Relaxed structures: β-Ga2O3/β-Al1.25Ga0.75O3 on β-AlIn0.25Ga0.75O3(001)

Each layer is strained to the substrate's lattice, and an alloy is one ordered cell. In a superlattice, the layers' middles were held while the interfaces relaxed.

Bulk beta-Al1.25Ga0.75O3, strained in its (001) plane (Al1.25Ga0.75O3), relaxed in r2SCAN:
{"group": "Pm", "cell": {"a": 5.642, "b": 3.021, "c": 12.092, "beta": 102.22}, "sites": [["Al", "1a", 0.347, 0, 0.6628], ["Al", "1a", 0.6572, 0, 0.3392], ["Al", "1a", 0.704, 0, 0.913], ["Al", "1b", 0.1544, 0.5, 0.8416], ["Al", "1b", 0.8399, 0.5, 0.1564], ["Ga", "1a", 0.2949, 0, 0.0869], ["Ga", "1b", 0.2036, 0.5, 0.4132], ["Ga", "1b", 0.798, 0.5, 0.5876], ["O", "1a", 0.0406, 0, 0.158], ["O", "1a", 0.2407, 0, 0.5036], ["O", "1a", 0.3975, 0, 0.8266], ["O", "1a", 0.6108, 0, 0.1749], ["O", "1a", 0.7611, 0, 0.4975], ["O", "1a", 0.9509, 0, 0.8438], ["O", "1b", 0.1125, 0.5, 0.679], ["O", "1b", 0.2611, 0.5, 0.9984], ["O", "1b", 0.454, 0.5, 0.3384], ["O", "1b", 0.5473, 0.5, 0.6616], ["O", "1b", 0.7363, 0.5, 0.9952], ["O", "1b", 0.8883, 0.5, 0.3223]]}

A superlattice of the two layers (13 Al, 27 Ga and 60 O atoms), relaxed in r2SCAN:
100
Lattice="12.213 0 0 0 3.021 0 5.1946 0 27.7901" pbc="T T T"
O 1.758 0 0.621
O 7.921 1.51 0.623
Al 10.851 0 1.149
Ga 4.746 1.51 1.144
O 5.777 0 1.421
O 11.784 1.51 1.403
Al 7.647 0 1.719
Al 1.46 1.51 1.709
O 9.484 0 2.349
O 3.316 1.51 2.366
O 1.329 0 3.071
O 7.484 1.51 3.09
Al 3.167 0 3.719
Al 9.299 1.51 3.752
O 5.027 0 4.015
O 11.144 1.51 4.024
Ga 12.147 0 4.324
Ga 6.051 1.51 4.311
O 2.873 1.51 4.829
O 9.034 0 4.875
O 12.551 0 6.101
O 6.493 1.51 6.084
Al 9.429 0 6.601
Ga 3.323 1.51 6.604
O 4.352 0 6.895
O 10.361 1.51 6.873
Al 6.221 0 7.184
Al 12.248 1.51 7.188
O 8.06 0 7.803
O 1.894 1.51 7.829
O 12.121 0 8.539
O 6.062 1.51 8.552
Al 1.747 0 9.183
Al 7.876 1.51 9.212
O 3.603 0 9.48
O 9.72 1.51 9.485
Ga 10.724 0 9.79
Ga 4.626 1.51 9.769
O 7.613 0 10.334
O 13.659 1.51 10.287
O 5.051 1.51 11.544
O 11.114 0 11.571
Al 8.012 0 12.057
Ga 14.105 1.51 12.063
O 2.905 0 12.367
O 8.926 1.51 12.35
Al 4.769 0 12.644
Al 10.808 1.51 12.666
O 6.635 0 13.238
O 12.681 1.51 13.287
O 10.658 0 14
O 4.594 1.51 13.99
Ga 12.559 0 14.698
Ga 6.469 1.51 14.681
O 14.469 0 15.041
O 8.359 1.51 15.057
Ga 9.361 0 15.339
Ga 3.271 1.51 15.317
O 6.102 0 15.845
O 12.194 1.51 15.859
O 9.836 0 17.103
O 3.726 1.51 17.094
Ga 6.559 0 17.625
Ga 12.668 1.51 17.633
O 13.667 0 17.922
O 7.56 1.51 17.922
Ga 15.57 0 18.259
Ga 9.463 1.51 18.259
O 5.243 0 18.95
O 11.349 1.51 18.95
O 9.296 0 19.662
O 15.402 1.51 19.662
Ga 11.182 0 20.352
Ga 5.076 1.51 20.352
O 13.085 0 20.689
O 6.979 1.51 20.689
Ga 7.977 0 20.98
Ga 14.084 1.51 20.98
O 4.711 0 21.514
O 10.818 1.51 21.514
O 8.444 0 22.753
O 14.551 1.51 22.753
Ga 5.178 0 23.287
Ga 11.285 1.51 23.287
O 12.289 0 23.579
O 6.181 1.51 23.565
Ga 14.197 0 23.92
Ga 8.079 1.51 23.912
O 16.071 0 24.612
O 9.964 1.51 24.602
O 7.916 0 25.317
O 14.03 1.51 25.339
Ga 9.797 0 26.002
Ga 15.906 1.51 26.038
O 11.697 0 26.326
O 5.6 1.51 26.302
Ga 6.583 0 26.619
Ga 12.689 1.51 26.634
O 15.6 0 27.229
O 9.439 1.51 27.171
